Relaxed structures from a DFT study of GeCl2 adsorbed on bare Cu(111)

They can include metastable forms and reference structures, such as a clean host or a free molecule. Learned potentials proposed many of the starting structures, and made any amorphous part.

A slab (2 Cl, 64 Cu and 1 Ge atoms), relaxed in r2SCAN+rVV10 with the first 32 atoms held:
67
Lattice="10.07 0 0 -5.035 8.7209 0 0 0 27" pbc="T T F"
Cu 0 1.454 5
Cu 2.518 1.454 5
Cu 5.035 1.454 5
Cu 7.553 1.454 5
Cu -1.259 3.634 5
Cu 1.259 3.634 5
Cu 3.776 3.634 5
Cu 6.294 3.634 5
Cu -2.518 5.814 5
Cu 0 5.814 5
Cu 2.518 5.814 5
Cu 5.035 5.814 5
Cu -3.776 7.994 5
Cu -1.259 7.994 5
Cu 1.259 7.994 5
Cu 3.776 7.994 5
Cu 1.259 0.727 7.056
Cu 3.776 0.727 7.056
Cu 6.294 0.727 7.056
Cu 8.811 0.727 7.056
Cu 0 2.907 7.056
Cu 2.518 2.907 7.056
Cu 5.035 2.907 7.056
Cu 7.553 2.907 7.056
Cu -1.259 5.087 7.056
Cu 1.259 5.087 7.056
Cu 3.776 5.087 7.056
Cu 6.294 5.087 7.056
Cu -2.518 7.267 7.056
Cu 0 7.267 7.056
Cu 2.518 7.267 7.056
Cu 5.035 7.267 7.056
Cu 2.478 0.021 9.087
Cu 4.996 0.03 9.107
Cu 7.515 0.021 9.096
Cu 10.039 0.022 9.095
Cu 1.229 2.198 9.087
Cu 3.754 2.21 9.143
Cu 6.247 2.193 9.113
Cu 8.773 2.202 9.093
Cu -0.034 4.38 9.085
Cu 2.491 4.372 9.108
Cu 4.988 4.376 9.112
Cu 7.519 4.383 9.087
Cu -1.296 6.563 9.087
Cu 1.22 6.559 9.089
Cu 3.742 6.556 9.096
Cu 6.256 6.557 9.09
Cu -0.053 1.478 11.122
Cu 2.446 1.465 11.133
Cu 7.53 1.48 11.116
Cu -1.303 3.664 11.124
Cu 1.179 3.657 11.109
Cu 6.282 3.681 11.092
Cu -2.563 5.843 11.124
Cu -0.054 5.838 11.114
Cu 2.459 5.861 11.11
Cu 4.998 5.86 11.118
Cu -3.832 8.013 11.123
Cu -1.324 7.995 11.107
Cu 1.221 7.998 11.113
Cu 3.737 8.023 11.124
Cu 5.002 1.466 11.205
Cu 3.719 3.679 11.208
Ge 3.246 1.895 13.349
Cl 5.538 1.243 13.505
Cl 3.75 4.218 13.513

A slab (2 Cl, 64 Cu and 1 Ge atoms), relaxed in r2SCAN+rVV10 with the first 32 atoms held:
67
Lattice="10.07 0 0 -5.035 8.7209 0 0 0 27" pbc="T T F"
Cu 0 1.454 5
Cu 2.518 1.454 5
Cu 5.035 1.454 5
Cu 7.553 1.454 5
Cu -1.259 3.634 5
Cu 1.259 3.634 5
Cu 3.776 3.634 5
Cu 6.294 3.634 5
Cu -2.518 5.814 5
Cu 0 5.814 5
Cu 2.518 5.814 5
Cu 5.035 5.814 5
Cu -3.776 7.994 5
Cu -1.259 7.994 5
Cu 1.259 7.994 5
Cu 3.776 7.994 5
Cu 1.259 0.727 7.056
Cu 3.776 0.727 7.056
Cu 6.294 0.727 7.056
Cu 8.811 0.727 7.056
Cu 0 2.907 7.056
Cu 2.518 2.907 7.056
Cu 5.035 2.907 7.056
Cu 7.553 2.907 7.056
Cu -1.259 5.087 7.056
Cu 1.259 5.087 7.056
Cu 3.776 5.087 7.056
Cu 6.294 5.087 7.056
Cu -2.518 7.267 7.056
Cu 0 7.267 7.056
Cu 2.518 7.267 7.056
Cu 5.035 7.267 7.056
Cu 2.488 0.013 9.073
Cu 5.012 0.01 9.104
Cu 7.509 0.009 9.105
Cu 10.035 0.012 9.08
Cu 1.226 2.194 9.067
Cu 3.749 2.214 9.088
Cu 6.261 2.221 9.11
Cu 8.779 2.199 9.073
Cu -0.029 4.392 9.103
Cu 2.495 4.388 9.127
Cu 4.998 4.378 9.125
Cu 7.511 4.373 9.116
Cu 3.744 6.546 9.128
Cu -1.28 6.551 9.108
Cu 1.227 6.555 9.113
Cu 6.249 6.562 9.114
Cu 2.525 1.444 11.094
Cu -0.103 1.453 11.107
Cu 5.002 1.459 11.099
Cu 7.507 1.481 11.11
Cu -1.297 3.642 11.139
Cu 1.202 3.642 11.119
Cu -2.548 5.857 11.106
Cu -1.317 8.021 11.111
Cu 3.745 8.036 11.105
Cu 3.707 3.619 11.202
Cu 6.281 3.644 11.185
Cu -0.069 5.817 11.183
Cu 2.48 5.837 11.154
Cu 5.014 5.881 11.176
Cu -3.816 8.05 11.157
Cu 1.219 8.054 11.176
Ge 1.225 2.065 12.939
Cl 5 4.429 13.02
Cl 1.248 6.594 13.019

A slab (2 Cl, 64 Cu and 1 Ge atoms), relaxed in rev-vdW-DF2 with the first 32 atoms held:
67
Lattice="10.204 0 0 -5.102 8.8369 0 0 0 27.3591" pbc="T T F"
Cu 0 1.473 5.066
Cu 2.551 1.473 5.066
Cu 5.102 1.473 5.066
Cu 7.653 1.473 5.066
Cu -1.276 3.682 5.066
Cu 1.276 3.682 5.066
Cu 3.826 3.682 5.066
Cu 6.378 3.682 5.066
Cu -2.551 5.891 5.066
Cu 0 5.891 5.066
Cu 2.551 5.891 5.066
Cu 5.102 5.891 5.066
Cu -3.826 8.1 5.066
Cu -1.276 8.1 5.066
Cu 1.276 8.1 5.066
Cu 3.826 8.1 5.066
Cu 1.276 0.737 7.15
Cu 3.826 0.737 7.15
Cu 6.378 0.737 7.15
Cu 8.928 0.737 7.15
Cu 0 2.946 7.15
Cu 2.551 2.946 7.15
Cu 5.102 2.946 7.15
Cu 7.653 2.946 7.15
Cu -1.276 5.155 7.15
Cu 1.276 5.155 7.15
Cu 3.826 5.155 7.15
Cu 6.378 5.155 7.15
Cu -2.551 7.364 7.15
Cu 0 7.364 7.15
Cu 2.552 7.364 7.15
Cu 5.102 7.364 7.15
Cu 2.514 0.02 9.203
Cu 5.064 0.031 9.226
Cu 7.618 0.02 9.213
Cu 10.175 0.021 9.213
Cu 1.248 2.226 9.204
Cu 6.331 2.221 9.233
Cu 8.892 2.231 9.21
Cu -0.032 4.437 9.204
Cu 2.526 4.429 9.226
Cu 5.055 4.432 9.232
Cu 7.621 4.439 9.205
Cu -1.31 6.649 9.205
Cu 1.238 6.645 9.206
Cu 3.793 6.643 9.213
Cu 6.342 6.643 9.207
Cu 3.807 2.239 9.264
Cu 6.366 3.726 11.242
Cu -0.049 1.495 11.269
Cu 2.483 1.482 11.273
Cu 7.633 1.498 11.258
Cu -1.317 3.709 11.273
Cu 1.199 3.703 11.255
Cu -2.594 5.918 11.273
Cu -0.05 5.913 11.262
Cu 2.498 5.937 11.255
Cu 5.068 5.936 11.261
Cu -3.878 8.117 11.271
Cu -1.337 8.099 11.254
Cu 1.242 8.104 11.257
Cu 3.79 8.127 11.272
Cu 5.074 1.484 11.356
Cu 3.772 3.727 11.357
Ge 3.228 1.881 13.552
Cl 5.541 1.239 13.703
Cl 3.701 4.232 13.703

A slab (2 Cl, 64 Cu and 1 Ge atoms), relaxed in vdW-DF2 with the first 32 atoms held:
67
Lattice="10.6168 0 0 -5.3084 9.1944 0 0 0 28.4661" pbc="T T F"
Cu 0 1.533 5.271
Cu 2.655 1.533 5.271
Cu 5.308 1.533 5.271
Cu 7.963 1.533 5.271
Cu -1.327 3.831 5.271
Cu 1.327 3.831 5.271
Cu 3.981 3.831 5.271
Cu 6.636 3.831 5.271
Cu -2.655 6.13 5.271
Cu 0 6.13 5.271
Cu 2.655 6.13 5.271
Cu 5.308 6.13 5.271
Cu -3.981 8.428 5.271
Cu -1.327 8.428 5.271
Cu 1.327 8.428 5.271
Cu 3.981 8.428 5.271
Cu 1.327 0.766 7.439
Cu 3.981 0.766 7.439
Cu 6.636 0.766 7.439
Cu 9.289 0.766 7.439
Cu 0 3.065 7.439
Cu 2.655 3.065 7.439
Cu 5.308 3.065 7.439
Cu 7.963 3.065 7.439
Cu -1.327 5.363 7.439
Cu 1.327 5.363 7.439
Cu 3.981 5.363 7.439
Cu 6.636 5.363 7.439
Cu -2.655 7.662 7.439
Cu 0 7.662 7.439
Cu 2.655 7.662 7.439
Cu 5.308 7.662 7.439
Cu 2.626 0.024 9.58
Cu 5.277 0.029 9.6
Cu 7.939 0.016 9.578
Cu 10.598 0.018 9.58
Cu 1.317 2.306 9.579
Cu 6.592 2.304 9.611
Cu 9.266 2.317 9.575
Cu -0.027 4.611 9.57
Cu 2.639 4.601 9.598
Cu 5.266 4.604 9.611
Cu 7.936 4.612 9.572
Cu -1.355 6.912 9.572
Cu 1.296 6.907 9.567
Cu 3.959 6.909 9.576
Cu 6.612 6.908 9.572
Cu 3.966 2.321 9.658
Cu -0.034 1.545 11.725
Cu 7.967 1.549 11.709
Cu -1.357 3.85 11.736
Cu 1.255 3.848 11.697
Cu 6.638 3.865 11.708
Cu -2.683 6.143 11.736
Cu -0.034 6.142 11.72
Cu 2.618 6.178 11.701
Cu 5.296 6.172 11.716
Cu -4.018 8.435 11.731
Cu -1.375 8.404 11.7
Cu 1.32 8.417 11.701
Cu 3.964 8.449 11.734
Cu 2.608 1.533 11.793
Cu 5.315 1.528 11.822
Cu 3.946 3.889 11.821
Ge 3.164 1.817 14.281
Cl 5.493 1.133 14.373
Cl 3.641 4.197 14.366

The free adsorbate (2 Cl and 1 Ge atoms), relaxed in rev-vdW-DF2:
3
pbc="F F F"
Ge -0.855 0.332 0.201
Cl 0.39 0.644 -1.596
Cl 0.466 -0.976 1.395

The free adsorbate (2 Cl and 1 Ge atoms), relaxed in vdW-DF2:
3
pbc="F F F"
Ge -0.866 0.336 0.203
Cl 0.394 0.662 -1.636
Cl 0.472 -0.999 1.432

A slab (2 Cl, 64 Cu and 1 Ge atoms), relaxed in rev-vdW-DF2 with the first 32 atoms held:
67
Lattice="10.204 0 0 -5.102 8.8369 0 0 0 27.3591" pbc="T T F"
Cu 0 1.473 5.066
Cu 2.551 1.473 5.066
Cu 5.102 1.473 5.066
Cu 7.653 1.473 5.066
Cu -1.276 3.682 5.066
Cu 1.276 3.682 5.066
Cu 3.826 3.682 5.066
Cu 6.378 3.682 5.066
Cu -2.551 5.891 5.066
Cu 0 5.891 5.066
Cu 2.551 5.891 5.066
Cu 5.102 5.891 5.066
Cu -3.826 8.1 5.066
Cu -1.276 8.1 5.066
Cu 1.276 8.1 5.066
Cu 3.826 8.1 5.066
Cu 1.276 0.737 7.15
Cu 3.826 0.737 7.15
Cu 6.378 0.737 7.15
Cu 8.928 0.737 7.15
Cu 0 2.946 7.15
Cu 2.551 2.946 7.15
Cu 5.102 2.946 7.15
Cu 7.653 2.946 7.15
Cu -1.276 5.155 7.15
Cu 1.276 5.155 7.15
Cu 3.826 5.155 7.15
Cu 6.378 5.155 7.15
Cu -2.551 7.364 7.15
Cu 0 7.364 7.15
Cu 2.552 7.364 7.15
Cu 5.102 7.364 7.15
Cu 2.521 0.014 9.187
Cu 5.095 0.017 9.21
Cu 7.627 0.012 9.236
Cu 10.159 0.008 9.204
Cu 1.251 2.244 9.234
Cu 3.792 2.22 9.208
Cu 6.362 2.217 9.225
Cu 8.89 2.216 9.226
Cu -0.019 4.446 9.234
Cu 2.517 4.441 9.22
Cu 5.076 4.439 9.208
Cu 7.622 4.43 9.194
Cu -1.291 6.633 9.237
Cu 6.356 6.648 9.198
Cu 1.243 6.646 9.259
Cu 3.785 6.646 9.261
Cu -0.03 1.505 11.244
Cu -1.337 3.695 11.239
Cu 3.816 3.691 11.243
Cu 2.517 1.481 11.3
Cu 5.043 1.528 11.258
Cu 7.611 1.54 11.328
Cu 1.238 3.653 11.318
Cu 6.331 3.704 11.274
Cu -2.61 5.864 11.268
Cu 2.56 5.905 11.304
Cu 5.095 5.905 11.294
Cu -3.897 8.149 11.255
Cu 1.211 8.147 11.299
Cu 3.82 8.125 11.32
Cu -1.29 8.172 11.25
Cu -0.104 5.939 11.364
Ge -2.582 7.402 13.11
Cl 7.603 0.007 13.174
Cl 1.294 5.159 13.158

A slab (2 Cl, 64 Cu and 1 Ge atoms), relaxed in vdW-DF2 with the first 32 atoms held:
67
Lattice="10.6168 0 0 -5.3084 9.1944 0 0 0 28.4661" pbc="T T F"
Cu 0 1.533 5.271
Cu 2.655 1.533 5.271
Cu 5.308 1.533 5.271
Cu 7.963 1.533 5.271
Cu -1.327 3.831 5.271
Cu 1.327 3.831 5.271
Cu 3.981 3.831 5.271
Cu 6.636 3.831 5.271
Cu -2.655 6.13 5.271
Cu 0 6.13 5.271
Cu 2.655 6.13 5.271
Cu 5.308 6.13 5.271
Cu -3.981 8.428 5.271
Cu -1.327 8.428 5.271
Cu 1.327 8.428 5.271
Cu 3.981 8.428 5.271
Cu 1.327 0.766 7.439
Cu 3.981 0.766 7.439
Cu 6.636 0.766 7.439
Cu 9.289 0.766 7.439
Cu 0 3.065 7.439
Cu 2.655 3.065 7.439
Cu 5.308 3.065 7.439
Cu 7.963 3.065 7.439
Cu -1.327 5.363 7.439
Cu 1.327 5.363 7.439
Cu 3.981 5.363 7.439
Cu 6.636 5.363 7.439
Cu -2.655 7.662 7.439
Cu 0 7.662 7.439
Cu 2.655 7.662 7.439
Cu 5.308 7.662 7.439
Cu 2.63 0.008 9.554
Cu 5.309 0.01 9.585
Cu 7.946 0.005 9.618
Cu 1.311 2.341 9.598
Cu 3.953 2.303 9.564
Cu 6.633 2.297 9.595
Cu 9.257 2.293 9.596
Cu -0.01 4.63 9.615
Cu 2.625 4.619 9.595
Cu 5.293 4.616 9.567
Cu 7.937 4.611 9.56
Cu -3.989 6.915 9.566
Cu -1.338 6.898 9.615
Cu 3.94 6.909 9.637
Cu 5.278 9.189 9.586
Cu 1.299 6.911 9.652
Cu 2.634 1.548 11.744
Cu -0.009 1.556 11.689
Cu 5.251 1.597 11.709
Cu -1.386 3.832 11.682
Cu 3.994 3.827 11.684
Cu 6.593 3.839 11.733
Cu 5.315 6.125 11.739
Cu -1.336 8.528 11.737
Cu 7.934 1.618 11.795
Cu 1.297 3.765 11.781
Cu -2.728 6.073 11.752
Cu 2.711 6.134 11.762
Cu -0.149 6.198 11.834
Cu 4.019 8.437 11.78
Cu -4.026 8.471 11.763
Cu 1.249 8.479 11.751
Cl 1.348 5.38 13.668
Ge -2.622 7.648 13.657
Cl 2.615 9.167 13.705
